Relaxed point defects in Tl2Te5O13 (P-1)

Each is one defect in a periodic cell, named by the atoms that it adds and removes. Nearby atoms may have rearranged, and its site needn't be the most stable one. Unless it was free, the lattice is the bulk crystal's, which may come from another functional.

O in place of one Tl atom (O79Te30Tl11, charge +3), loosely relaxed in r2SCAN+rVV10:
120
Lattice="-9.1845 -8.5173 -0.2194 7.5401 0.4189 10.4964 -11.3229 8.1856 0.0465" pbc="T T T"
O -10.254 1.481 0.093
Te -14.09 4.833 0.118
O -10.075 -2.031 0.176
Te -7.246 4.87 0.235
O -16.89 1.436 0.328
O -3.244 1.686 0.36
Te -9.027 -3.546 0.46
O -12.686 2.805 0.492
O -5.758 2.881 0.524
O -7.816 -5.117 0.763
O -5.298 -3.918 0.99
O -10.328 4.207 1.026
O -12.732 -4.097 1.054
Te -13.213 -2.091 1.143
Te -6.067 -1.561 1.123
Te -10.584 6.103 1.245
O -13.94 0.016 1.584
O -6.759 0.108 1.599
O -8.601 -7.83 1.747
O -7.698 -2.431 1.778
Te -15.834 0.371 1.888
Te -9.496 0.712 1.939
O -14.828 -2.558 1.999
O -8.381 2.251 2.012
O -10.708 -6.059 2.192
O -0.791 -2.176 2.314
Te -2.563 0.929 2.259
O -15.232 2.104 2.31
O -8.034 -6.935 2.478
O -9.496 -3.786 2.508
Tl -12.951 2.05 2.549
Tl -6.145 2.013 2.568
O -12.191 -2.2 2.726
O -5.138 -1.903 2.745
O -9.356 5.963 2.666
O -6.856 -7.277 2.941
O -10.842 1.673 2.867
O -4.064 1.691 3.096
Tl -11.612 -4.392 3.185
Tl -4.714 -4.16 3.246
O -2.457 -4.095 3.181
Tl -9.257 3.824 3.361
O -6.992 4.015 3.415
O -6.879 -4.277 3.788
Te -8.246 -2.976 3.805
O -8.856 0.138 3.803
O -15.777 -0.017 3.895
O -1.952 0.278 4.078
Te -1.401 -2.869 4.165
O -11.281 4.058 4.285
Te -6.063 5.378 4.305
O -4.465 4.19 4.366
O -13.282 1.314 4.632
Te -11.666 -0.995 4.734
O -6.469 1.394 4.712
O -10.831 -2.729 4.924
Te 2.009 -0.835 4.912
Te -4.799 -0.876 4.956
O -4.447 -5.565 5.101
O -4.038 -2.64 5.076
O -8.993 2.648 5.244
O -8.396 5.69 5.208
O 0.286 1.693 5.252
O -13.355 -1.451 5.432
Te -14.965 0.913 5.374
Te -8.151 0.94 5.421
O -2.375 2.823 5.352
O -6.52 -1.388 5.528
O -8.652 -4.128 5.584
O 0.331 -1.354 5.588
Te -1.424 1.158 5.729
Te -7.235 -5.439 5.925
O -1.717 -4.074 6.007
Te -4.533 3.148 6.133
O -6.158 4.334 6.109
Te -11.53 2.947 6.315
O -10.971 -0.206 6.36
O 2.688 0.122 6.398
O -4.101 -0.252 6.669
O -6.194 -4.039 6.792
Tl -3.854 -3.957 6.899
O -10.446 4.287 7.067
Tl -8.177 4.382 7.109
O -3.652 4.488 7.094
Tl -1.344 4.697 7.121
O -9.044 -1.802 7.329
O -6.594 6.827 7.369
O -7.656 2.182 7.49
Tl -6.87 -2.05 7.65
O -2.199 -1.949 7.583
Tl 0.001 -1.842 7.746
O -1.34 2.506 7.706
Tl -4.488 6.61 7.832
O -3.538 -5.88 7.868
O 1.441 2.589 7.981
O -0.742 -5.586 8.182
O 2.24 -1.951 8.183
Te -10.316 -0.728 8.23
Te 3.395 -0.464 8.288
O -4.655 -2.417 8.398
O -4.943 2.432 8.4
O -2.345 6.339 8.426
Te -3.496 -0.925 8.451
O -6.257 -0.063 8.527
O -13.273 0.094 8.474
O 0.02 0.211 8.53
Te -6.616 1.719 9.018
Te -0.07 2.01 9.044
Te -2.219 -6.366 9.15
O -7.261 4.195 9.225
O -0.373 4.339 9.236
O -7.212 -2.728 9.76
O -0.063 -2.679 9.771
O -4.834 5.596 9.826
O -2.621 -4.217 9.971
Te -3.569 3.475 9.954
Te -5.696 -4.818 10.069
O -9.737 -1.55 10.086
O 4.091 -1.214 10.058
Te 1.367 -4.617 10.222

O in place of one Tl atom (O79Te30Tl11, charge -1), loosely relaxed in r2SCAN+rVV10:
120
Lattice="-9.1845 -8.5173 -0.2194 7.5401 0.4189 10.4964 -11.3229 8.1856 0.0465" pbc="T T T"
O -16.561 1.39 -0.028
Te -9.629 -3.607 0.126
O -10.059 1.482 0.21
O -3.271 1.648 0.188
Te -14.094 4.802 0.193
Te -7.243 4.93 0.246
O -12.518 2.775 0.569
O -5.732 2.967 0.614
O -7.654 -5.729 0.775
O -12.527 -4.108 0.941
O -5.445 -4.071 0.974
Te -13.084 -1.874 1.2
O -10.092 4.192 1.187
Te -6.18 -1.678 1.268
Te -10.894 6.586 1.309
O -7.413 -6.96 1.482
O -0.387 0.039 1.485
O -13.65 -0.069 1.757
O -6.505 0.09 1.776
Te -15.984 0.466 1.836
O -10.631 -6.113 1.899
O -14.649 -2.549 2.059
O -7.731 -2.387 2.118
Te -9.382 0.711 2.058
Te -2.482 0.866 2.137
O -15.116 2.106 2.121
O -8.268 2.23 2.185
O -12.341 5.665 2.206
O -6.373 -6.788 2.453
O -11.906 -2.187 2.627
Tl -12.904 1.95 2.587
O -4.985 -2.097 2.69
Tl -6.009 2.09 2.656
O -10.794 1.605 2.936
O -9.761 6.319 2.852
Tl -11.562 -4.526 3.115
O -9.399 -4.141 3.121
O -3.896 1.904 3.053
Tl -4.779 -4.292 3.225
O -2.52 -4.236 3.329
Tl -9.243 4.059 3.335
O -6.972 4.141 3.374
O -15.811 0.045 3.797
O -8.798 0.136 3.924
Te -8.306 -2.971 4.006
O -1.86 0.326 3.996
O -6.812 -4.206 4.133
Te -1.451 -2.895 4.1
Te -5.928 5.46 4.223
O -11.301 4.066 4.277
O -4.405 4.304 4.315
O -13.33 1.332 4.716
Te -11.667 -0.986 4.829
O -6.434 1.519 4.826
Te -4.773 -0.865 4.901
Te 1.914 -0.709 4.929
O -4.533 -5.603 5.047
O -10.848 -2.662 5.103
O -3.987 -2.586 5.142
O -8.983 2.741 5.183
O -8.531 5.756 5.172
O 0.477 1.618 5.254
Te -15.043 0.9 5.373
O -2.089 2.893 5.352
O -13.388 -1.458 5.476
O -6.482 -1.31 5.532
Te -8.143 1.057 5.481
O 0.276 -1.285 5.648
Te -1.289 1.175 5.643
Te -7.116 -5.394 6.042
O -8.545 -4.12 5.96
O -1.704 -4.024 6.065
O -6.138 4.319 6.102
Te -4.623 3.098 6.21
Te -11.536 2.96 6.263
O -11.011 -0.105 6.405
O -4.116 -0.04 6.509
O 2.673 0.062 6.533
O -6.063 -4.025 6.947
Tl -3.784 -3.853 7.013
O -10.491 4.285 7.104
O -3.654 4.417 7.147
Tl -8.189 4.529 7.054
Tl -1.367 4.588 7.169
O -9.05 -1.725 7.32
O -2.192 -1.696 7.433
O -3.512 -6.046 7.488
O -6.706 6.657 7.497
Tl -6.892 -2.002 7.632
O -7.972 2.346 7.614
Tl -0.048 -1.88 7.813
O -1.26 2.386 7.821
Tl -4.532 6.427 7.83
O -5.179 2.45 8.03
O -0.754 -5.793 8.085
O 1.55 2.519 8.138
O -4.683 -2.107 8.27
O 2.146 -1.985 8.323
Te -10.334 -0.726 8.264
Te -3.47 -0.664 8.343
Te 3.333 -0.505 8.373
O -13.416 -0.052 8.409
O -2.335 6.322 8.408
O -6.654 0.054 8.488
O 0.139 0.114 8.767
Te -2.348 -6.485 8.94
Te -6.74 1.852 8.986
O -2.884 -4.145 9.197
Te 0.022 1.957 9.155
O -7.287 4.228 9.253
O -0.441 4.331 9.337
O -7.232 -2.739 9.713
O -0.38 -3.013 9.801
O -4.882 5.626 9.885
Te -5.697 -4.786 10.045
Te 1.407 -4.722 10.093
O -9.675 -1.476 10.07
O -2.753 -1.471 10.177
O 3.994 -1.275 10.198
Te -3.294 3.593 10.287

O in place of one Tl atom (O79Te30Tl11, charge -3), loosely relaxed in r2SCAN+rVV10:
120
Lattice="-9.1845 -8.5173 -0.2194 7.5401 0.4189 10.4964 -11.3229 8.1856 0.0465" pbc="T T T"
O -16.878 1.385 -0.025
Te -9.48 -3.708 0.149
O -10.051 1.528 0.214
O -3.333 1.572 0.22
Te -14.071 4.813 0.19
Te -7.231 4.947 0.247
O -8.126 -5.492 0.307
O -12.509 2.85 0.574
O -5.771 2.936 0.597
O -12.567 -4.211 0.972
O -5.691 -4.11 1.017
Te -12.943 -1.894 1.208
O -10.058 4.232 1.184
Te -6.169 -1.73 1.261
Te -10.891 6.653 1.385
O -0.44 0.082 1.505
O -13.055 -0.06 1.626
Te -16.212 0.534 1.728
O -6.477 0.047 1.786
O -10.671 -6.152 1.918
O -15.123 2.15 2.005
O -7.74 -2.386 2.131
Te -9.445 0.743 2.067
O -14.555 -2.41 2.152
O -18.128 0.061 2.216
Te -2.527 0.831 2.151
O -8.267 2.219 2.193
O -12.371 5.693 2.198
O -6.36 -6.685 2.49
O -11.789 -2.327 2.638
Tl -12.958 1.941 2.572
Tl -6.025 2.053 2.645
O -4.964 -2.157 2.668
O -10.789 1.722 2.939
O -9.851 6.241 2.985
Tl -11.566 -4.57 3.121
O -3.921 1.887 3.077
Tl -4.797 -4.357 3.154
O -9.376 -4.201 3.16
O -2.528 -4.227 3.317
Tl -9.244 4.03 3.349
O -6.948 4.17 3.329
O -15.7 0.007 3.734
O -8.841 0.141 3.933
Te -8.318 -2.982 4.011
O -1.912 0.3 4.029
Te -1.475 -2.887 4.093
O -6.796 -4.184 4.175
Te -5.919 5.484 4.216
O -11.317 4.08 4.277
O -4.412 4.312 4.369
O -13.318 1.324 4.71
Te -11.653 -1 4.817
O -6.458 1.516 4.822
Te -4.769 -0.862 4.945
Te 1.929 -0.727 4.905
O -4.531 -5.62 5.012
O -10.834 -2.665 5.138
O -3.997 -2.586 5.176
O 0.446 1.626 5.234
O -8.985 2.734 5.19
O -8.53 5.74 5.206
Te -15.054 0.862 5.31
O -2.123 2.882 5.362
O -13.369 -1.464 5.475
Te -8.157 1.046 5.485
O -6.502 -1.296 5.557
O 0.265 -1.275 5.627
Te -1.302 1.172 5.65
Te -7.107 -5.37 6.032
O -8.552 -4.113 5.971
O -1.724 -4.025 6.044
O -6.181 4.302 6.134
Te -11.55 2.967 6.22
Te -4.669 3.109 6.253
O -10.987 -0.1 6.376
O -4.153 -0.038 6.538
O 2.667 0.066 6.543
O -6.059 -4.026 6.949
Tl -3.779 -3.876 7.021
O -10.514 4.301 7.061
Tl -8.218 4.522 7.096
O -3.692 4.423 7.195
Tl -1.382 4.584 7.178
O -9.041 -1.714 7.328
O -2.205 -1.682 7.427
O -3.543 -6.054 7.536
O -6.674 6.732 7.491
Tl -6.875 -1.97 7.648
O -8.014 2.341 7.639
Tl -0.047 -1.832 7.754
O -1.275 2.416 7.84
Tl -4.528 6.48 7.858
O -0.76 -5.789 8.024
O -5.222 2.421 8.079
O 1.544 2.573 8.153
O -4.694 -2.141 8.286
O 2.162 -1.973 8.308
Te -10.33 -0.708 8.254
Te -3.453 -0.721 8.444
Te 3.327 -0.477 8.364
O -13.306 -0.025 8.419
O -2.322 6.33 8.401
O -6.732 0.066 8.579
O 0.176 0.169 8.694
Te -2.32 -6.45 8.959
Te -6.801 1.879 9.032
O -2.776 -4.167 9.186
Te 0.029 1.981 9.159
O -7.17 4.258 9.203
O -0.467 4.348 9.363
O -7.224 -2.781 9.692
O -0.345 -2.701 9.771
O -4.84 5.699 9.937
Te -5.713 -4.843 10.066
Te 1.095 -4.684 10.078
O -9.657 -1.46 10.063
O -2.807 -1.537 10.167
O 4.008 -1.271 10.19
Te -3.287 3.642 10.292

O in place of one Tl atom (O79Te30Tl11, charge +2, atomic moments summing to 0.9 μB), loosely relaxed in r2SCAN+rVV10:
120
Lattice="-9.1845 -8.5173 -0.2194 7.5401 0.4189 10.4964 -11.3229 8.1856 0.0465" pbc="T T T"
O -16.538 1.398 -0.012
Te -9.587 -3.569 0.138
O -10.115 1.621 0.194
Te -7.292 4.877 0.241
O -3.171 1.674 0.313
Te -14.143 4.852 0.258
O -7.763 -5.673 0.568
O -12.591 2.817 0.552
O -5.706 2.843 0.657
O -12.622 -4.067 0.937
O -10.238 4.383 1.015
O -5.438 -4.071 1.078
Te -13.115 -2.072 1.061
O -1.287 -0.056 1.08
Te -6.205 -1.628 1.302
Te -10.882 6.254 1.289
O -7.728 -6.821 1.489
O -13.797 -0.012 1.639
O -6.743 0.108 1.78
O -10.669 -5.785 1.93
Te -15.681 0.319 1.903
O -14.708 -2.545 1.985
Te -9.449 0.785 2.043
O -7.724 -2.428 2.119
Te -2.299 1.104 2.074
O -15.156 2.092 2.23
O -8.365 2.324 2.169
O -12.342 5.64 2.276
O -6.816 -6.733 2.392
O -11.991 -2.12 2.564
Tl -12.922 2.073 2.637
Tl -6.056 2.026 2.655
O -5.038 -2.01 2.754
O -9.686 6.184 2.761
O -3.967 1.177 2.886
O -10.85 1.674 2.951
O -9.281 -4.146 3.216
Tl -11.422 -4.214 3.319
Tl -4.751 -4.24 3.297
O -2.525 -4.208 3.402
Tl -9.206 4.045 3.426
O -6.946 4.084 3.362
O -1.563 0.406 3.745
O -15.709 -0.035 3.831
O -8.852 0.183 3.902
Te -8.198 -2.917 4.039
O -6.749 -4.189 4.19
Te -1.452 -2.896 4.243
O -4.39 4.13 4.182
Te -5.873 5.365 4.212
O -11.285 4.072 4.297
Te -11.671 -0.919 4.841
O -13.296 1.318 4.754
O -6.413 1.488 4.774
Te -4.744 -0.875 4.922
Te 1.979 -0.74 4.938
O -4.537 -5.656 5.059
O -10.853 -2.63 5.073
O -3.949 -2.605 5.178
O -8.961 2.721 5.23
O -8.46 5.729 5.154
O 0.531 1.659 5.282
O -2.126 2.845 5.284
Te -15.002 0.894 5.447
O -13.367 -1.457 5.474
O -6.458 -1.327 5.546
Te -8.124 1.03 5.465
Te -1.232 1.183 5.562
O 0.331 -1.299 5.651
O -8.484 -4.069 6.024
Te -7.078 -5.375 6.109
O -1.648 -3.995 6.074
O -6.085 4.277 6.065
Te -4.584 3.042 6.249
Te -11.47 2.949 6.273
O -10.965 -0.099 6.413
O -4.115 -0.038 6.546
O 2.772 0.054 6.48
O -6.011 -4.025 7.018
Tl -3.738 -3.816 7.086
O -10.427 4.277 7.097
O -3.609 4.423 7.083
Tl -8.136 4.523 7.075
Tl -1.322 4.603 7.168
O -9.05 -1.733 7.36
O -3.468 -6.029 7.493
O -2.206 -1.699 7.467
O -6.677 6.591 7.543
Tl -6.886 -2.013 7.638
O -7.895 2.341 7.595
O -1.208 2.332 7.697
Tl -0.046 -1.907 7.806
Tl -4.51 6.458 7.826
O -0.709 -5.737 8.08
O -5.14 2.507 8.103
O 1.579 2.562 8.213
O -4.697 -2.093 8.33
O 2.168 -1.984 8.271
Te -10.343 -0.728 8.282
O -13.277 -0.02 8.327
Te -3.477 -0.65 8.379
Te 3.352 -0.52 8.371
O -2.338 6.307 8.432
O -6.627 0.036 8.517
O 0.254 0.108 8.68
Te -2.277 -6.483 8.92
Te -6.735 1.825 9.013
Te 0.005 1.914 9.112
O -2.89 -4.147 9.256
O -0.509 4.295 9.328
O -7.36 4.229 9.361
O -7.241 -2.866 9.712
O -0.374 -2.909 9.786
O -4.898 5.658 9.932
Te -5.74 -4.831 10.05
Te 1.532 -4.698 10.124
O -9.689 -1.518 10.107
Te -3.453 3.609 10.123
O -2.804 -1.456 10.218
O 3.935 -1.259 10.209

O in place of one Tl atom (O79Te30Tl11, charge -2, atomic moments summing to 0.9 μB), loosely relaxed in r2SCAN+rVV10:
120
Lattice="-9.1845 -8.5173 -0.2194 7.5401 0.4189 10.4964 -11.3229 8.1856 0.0465" pbc="T T T"
O -16.771 1.369 0.035
Te -9.423 -3.717 0.137
O -10.066 1.473 0.199
O -3.311 1.645 0.223
Te -14.081 4.806 0.172
O -8.037 -5.525 0.326
Te -7.259 4.927 0.257
O -12.518 2.779 0.56
O -5.765 2.955 0.605
O -12.588 -4.121 0.98
O -5.614 -4.103 1.029
Te -13.096 -1.903 1.186
Te -6.17 -1.718 1.248
O -10.089 4.182 1.184
Te -10.878 6.618 1.354
O -0.341 0.078 1.534
O -13.669 -0.064 1.685
O -6.532 0.064 1.738
Te -15.977 0.482 1.784
O -10.655 -6.079 1.903
Te -9.386 0.685 2.032
O -15.112 2.124 2.045
O -14.666 -2.542 2.066
O -7.724 -2.395 2.131
Te -2.477 0.884 2.161
O -8.275 2.204 2.169
O -12.363 5.7 2.193
O -7.321 -7.593 2.48
O -6.298 -6.72 2.537
O -11.936 -2.174 2.636
Tl -12.916 1.939 2.565
Tl -6.013 2.038 2.637
O -4.961 -2.096 2.664
O -10.802 1.575 2.912
O -9.796 6.251 2.93
Tl -11.567 -4.498 3.128
O -3.909 1.88 3.08
Tl -4.801 -4.289 3.199
O -9.4 -4.144 3.157
O -2.538 -4.23 3.29
Tl -9.25 4.008 3.326
O -6.972 4.113 3.364
O -15.717 0.008 3.768
O -8.803 0.111 3.905
Te -8.306 -2.958 4.021
O -1.841 0.366 4.013
Te -1.471 -2.907 4.086
O -6.818 -4.192 4.162
O -11.326 4.043 4.229
Te -5.945 5.435 4.229
O -4.409 4.298 4.34
O -13.315 1.336 4.693
Te -11.669 -0.976 4.827
O -6.442 1.497 4.81
Te 1.946 -0.762 4.909
O -4.524 -5.614 5.009
Te -4.758 -0.855 4.953
O -10.861 -2.658 5.102
O -3.992 -2.594 5.159
O -8.99 2.707 5.164
O -8.509 5.716 5.192
Te -15.035 0.89 5.345
O 0.461 1.676 5.338
O -2.117 2.914 5.376
O -13.381 -1.441 5.49
O -6.488 -1.306 5.548
Te -8.147 1.026 5.463
O 0.284 -1.284 5.613
Te -1.301 1.204 5.681
O -8.541 -4.088 5.984
O -1.715 -4.044 6.023
Te -7.12 -5.373 6.05
O -6.173 4.291 6.101
Te -11.539 2.947 6.222
Te -4.645 3.093 6.242
O -10.982 -0.099 6.393
O 2.693 0.061 6.507
O -4.146 -0.056 6.557
O -6.05 -4.015 6.949
Tl -3.769 -3.865 7.024
O -10.507 4.296 7.043
Tl -8.215 4.499 7.088
O -3.692 4.418 7.184
Tl -1.382 4.598 7.166
O -9.036 -1.711 7.332
O -2.197 -1.704 7.415
O -3.498 -6.048 7.51
O -6.663 6.716 7.479
Tl -6.872 -1.986 7.646
O -8.012 2.322 7.617
Tl -0.041 -1.845 7.753
O -1.261 2.411 7.82
Tl -4.516 6.475 7.862
O -12.052 2.38 8.066
O -5.223 2.413 8.052
O 1.561 2.591 8.171
O -4.679 -2.152 8.314
O 2.172 -1.98 8.279
Te -10.326 -0.714 8.267
Te 3.34 -0.491 8.347
O -13.315 -0.034 8.446
O -2.319 6.324 8.394
Te -3.426 -0.739 8.457
O -6.73 0.044 8.585
O 0.212 0.17 8.655
Te -2.296 -6.446 8.958
Te -6.798 1.864 9.012
Te 0.033 1.972 9.147
O -2.726 -4.172 9.172
O -7.197 4.245 9.196
O -0.466 4.332 9.353
O -7.243 -2.761 9.717
O -0.284 -2.72 9.77
O -4.846 5.65 9.92
Te -5.718 -4.789 10.061
Te 1.185 -4.716 10.105
O -9.681 -1.478 10.078
O -2.745 -1.555 10.162
O 4.01 -1.275 10.175
Te -3.291 3.595 10.281

O in place of one Te atom (O79Te29Tl12, charge +2), loosely relaxed in r2SCAN+rVV10:
120
Lattice="-9.1845 -8.5173 -0.2194 7.5401 0.4189 10.4964 -11.3229 8.1856 0.0465" pbc="T T T"
Te -9.587 -3.457 -0.051
O -10.164 1.501 0.134
Te -7.189 4.848 0.101
O -17.448 1.356 0.266
Te -14.074 4.755 0.258
O -8.369 -5.155 0.497
O -12.644 2.713 0.459
O -3.221 1.44 0.56
O -5.695 2.867 0.654
O -12.402 -4.274 1.031
O -5.803 -4.124 1.021
Te -13.075 -1.845 1.179
Te -6.118 -1.73 1.166
O -10.261 4.196 1.166
Te -10.709 6.573 1.388
O -6.359 0.102 1.492
O -13.486 -0.065 1.607
O -14.634 -2.578 2.006
O 0.278 0.134 1.951
Te -16.5 0.61 1.956
Te -9.56 0.712 1.954
O -15.331 2.1 2.001
O -8.363 2.173 2.06
O -7.691 -2.321 2.191
O -0.962 -2.316 2.214
O -4.806 -2.116 2.434
Te -2.754 0.767 2.491
Tl -13.053 1.883 2.545
O -1.515 2.21 2.545
Tl -8.56 -6.375 2.642
O -11.877 -2.184 2.609
Tl -6.166 1.941 2.664
O -9.51 6.113 2.789
O -10.874 1.695 2.868
O -6.483 -6.687 2.972
O -9.348 -4.246 3.139
Tl -11.614 -4.385 3.226
Tl -4.819 -4.266 3.171
O -4.024 1.93 3.196
O -2.501 -4.255 3.262
Tl -9.289 3.889 3.28
O -6.999 4.078 3.312
O -15.744 -0.021 3.763
O -8.871 0.118 3.832
Te -8.229 -2.955 3.975
O -6.867 -4.285 4.103
Te -1.477 -2.882 4.07
Te -6.036 5.465 4.142
O -11.323 4.087 4.296
O -4.454 4.347 4.358
O -2.258 0.209 4.458
O -13.347 1.329 4.689
Te -11.657 -0.957 4.794
O -6.518 1.484 4.783
Te 1.991 -0.857 4.856
O -4.284 -2.829 4.988
O -10.841 -2.67 5.02
O -4.519 -5.677 5.065
O -4.909 -1.567 5.128
O -8.442 5.666 5.142
O -9.053 2.668 5.22
Te -15.039 0.796 5.344
O -6.263 -1.664 5.419
Te -8.191 0.967 5.411
O 0.114 1.372 5.361
O 0.321 -1.496 5.462
O -13.364 -1.4 5.472
O -2.254 2.902 5.49
O -8.552 -4.177 6.018
Te -1.647 1.155 5.972
Te -7.139 -5.457 6.119
O -6.205 4.414 6.085
O -1.665 -3.915 6.165
Te -11.567 2.95 6.218
Te -4.662 3.22 6.185
O -10.972 -0.109 6.381
O 2.625 -0.027 6.476
Tl -3.797 -4.138 6.831
O -3.483 1.047 6.915
O -6.027 -4.207 7.015
Tl -8.208 4.342 7.002
O -1.789 -0.621 7.098
O -10.457 4.181 7.102
O -3.626 4.536 7.073
Tl -1.357 4.645 7.142
O -8.934 -1.638 7.3
O -6.608 6.711 7.457
O -3.512 -6.227 7.596
Tl -6.742 -2.092 7.572
O -4.332 -2.063 7.625
Tl 0.061 -1.855 7.59
O -7.727 2.149 7.606
O -1.156 2.057 7.709
Tl -4.484 6.508 7.848
O -0.753 -5.831 8.086
Te -3.584 -0.453 8.127
O -11.452 -2.174 8.167
O 2.246 -2.143 8.195
Te -10.268 -0.697 8.24
O 1.607 2.48 8.202
O -5.135 2.899 8.223
Te 3.333 -0.587 8.314
O -13.272 -0.134 8.738
O -5.263 0.15 8.713
O 0.612 0.001 8.762
Te -2.287 -6.52 9.014
O -2.9 -4.028 9.136
Te 0.128 1.75 9.148
Te -6.563 2.101 9.108
O -0.444 4.236 9.207
O -7.316 3.987 9.389
O -0.442 -2.649 9.546
O -7.14 -2.844 9.592
O -2.774 -0.996 9.723
O -4.902 5.537 9.877
O -9.593 -1.529 10.018
Te 0.938 -4.664 10.132
O 3.954 -1.418 10.134
Te -5.6 -5.001 10.226
Te -3.385 3.629 10.199

O in place of one Te atom (O79Te29Tl12, charge +4), loosely relaxed in r2SCAN+rVV10:
120
Lattice="-9.1845 -8.5173 -0.2194 7.5401 0.4189 10.4964 -11.3229 8.1856 0.0465" pbc="T T T"
Te -9.503 -3.454 0.128
Te -14.299 4.706 0.101
O -17.092 1.338 0.177
O -3.215 1.441 0.248
O -10.392 1.526 0.289
O -5.849 2.299 0.323
O -7.96 0.729 0.369
Te -7.208 4.864 0.4
O -12.813 2.708 0.52
O -8.093 -5.341 0.574
O -5.505 -4.092 1.092
O -10.514 4.254 1.16
O -13.101 -4.62 1.268
Te -12.973 -1.946 1.252
Te -10.894 6.554 1.285
O -13.077 -0.149 1.616
O 0.04 0.189 1.659
O -6.282 -1.571 1.834
Te -9.215 1.275 1.757
Te -16.364 0.507 1.925
O -15.113 1.904 2.01
O -8.341 2.905 1.958
O -7.392 -2.2 2.065
Te -2.668 0.677 2.08
O -14.559 -2.396 2.246
O -1.103 -2.26 2.2
O -1.621 2.265 2.286
Tl -8.508 -6.47 2.431
Tl -12.836 1.869 2.542
O -5.285 -1.883 2.621
O -11.776 -2.442 2.66
Tl -6.09 2.316 2.742
O -9.611 6.329 2.662
O -6.321 -6.646 2.825
O -4.211 1.345 2.987
O -10.628 1.383 2.98
Tl -4.839 -4.587 3.145
O -8.051 0.536 3.083
Tl -11.593 -4.571 3.228
O -9.252 -4.308 3.163
O -2.589 -4.238 3.211
O -6.911 4.236 3.46
Tl -9.259 4.309 3.451
O -15.693 -0.08 3.83
O -2.073 0.19 4.043
Te -1.534 -2.93 4.067
O -11.345 4.05 4.188
O -6.763 -4.202 4.305
Te -8.419 -3.12 4.332
Te -5.809 5.512 4.316
O -4.437 4.143 4.392
O -13.256 1.302 4.626
Te -11.492 -1.114 4.744
O 0.383 1.538 4.797
O -6.355 1.556 4.912
Te -4.833 -0.911 4.997
Te 2.006 -0.63 4.959
O -4.54 -5.686 5.081
O -10.6 -2.815 5.073
O -8.9 2.831 5.145
O -3.99 -2.595 5.152
O -8.51 5.808 5.161
Te -14.95 0.83 5.334
O -13.176 -1.642 5.369
Te -8.118 1.139 5.382
O -2.071 2.778 5.389
Te -1.279 1.021 5.549
O -6.534 -1.28 5.721
O 0.355 -1.115 5.747
O -8.523 -4.182 5.998
O -1.682 -4.047 6.038
Te -6.854 -5.333 6.107
O -6.176 4.253 6.233
Te -11.477 2.993 6.284
Te -4.727 2.999 6.318
O -10.889 -0.263 6.355
O -4.088 0.017 6.462
O 2.826 0.209 6.453
O -5.868 -3.975 6.935
Tl -8.219 4.551 7.045
Tl -3.597 -3.811 7.115
O -10.442 4.338 7.089
O -3.689 4.323 7.191
Tl -1.439 4.31 7.229
O -8.954 -1.863 7.394
O -7.919 1.846 7.357
O -6.607 6.722 7.428
O -2.044 -1.477 7.499
O -3.448 -6.046 7.561
Tl -6.798 -2.027 7.798
Tl -4.499 6.434 7.8
Tl 0.09 -1.554 7.936
O -1.008 2.219 7.976
O -0.679 -5.755 8.088
O -4.552 -2.102 8.234
O 2.243 -1.852 8.196
Te -10.32 -0.871 8.21
O -5.277 2.397 8.192
O 1.707 2.959 8.284
O -2.29 6.139 8.333
Te -3.432 -0.585 8.416
Te 3.457 -0.403 8.363
O -13.197 -0.089 8.42
O -6.334 -0.117 8.828
O 0.969 0.426 8.829
Te -2.234 -6.514 8.941
Te -6.849 1.663 8.98
O -7.498 4.124 9.157
O -2.819 -4.093 9.323
Te 0.347 2.113 9.314
O -7.223 -3.029 9.749
O -0.446 3.979 9.669
O -0.318 -2.672 9.776
O -5.004 5.378 9.777
Te -5.723 -5.004 10.09
O -9.744 -1.709 10.084
O 4.058 -1.288 10.103
Te 1.147 -4.646 10.238
O -2.811 -1.332 10.191
Te -3.654 3.711 10.206
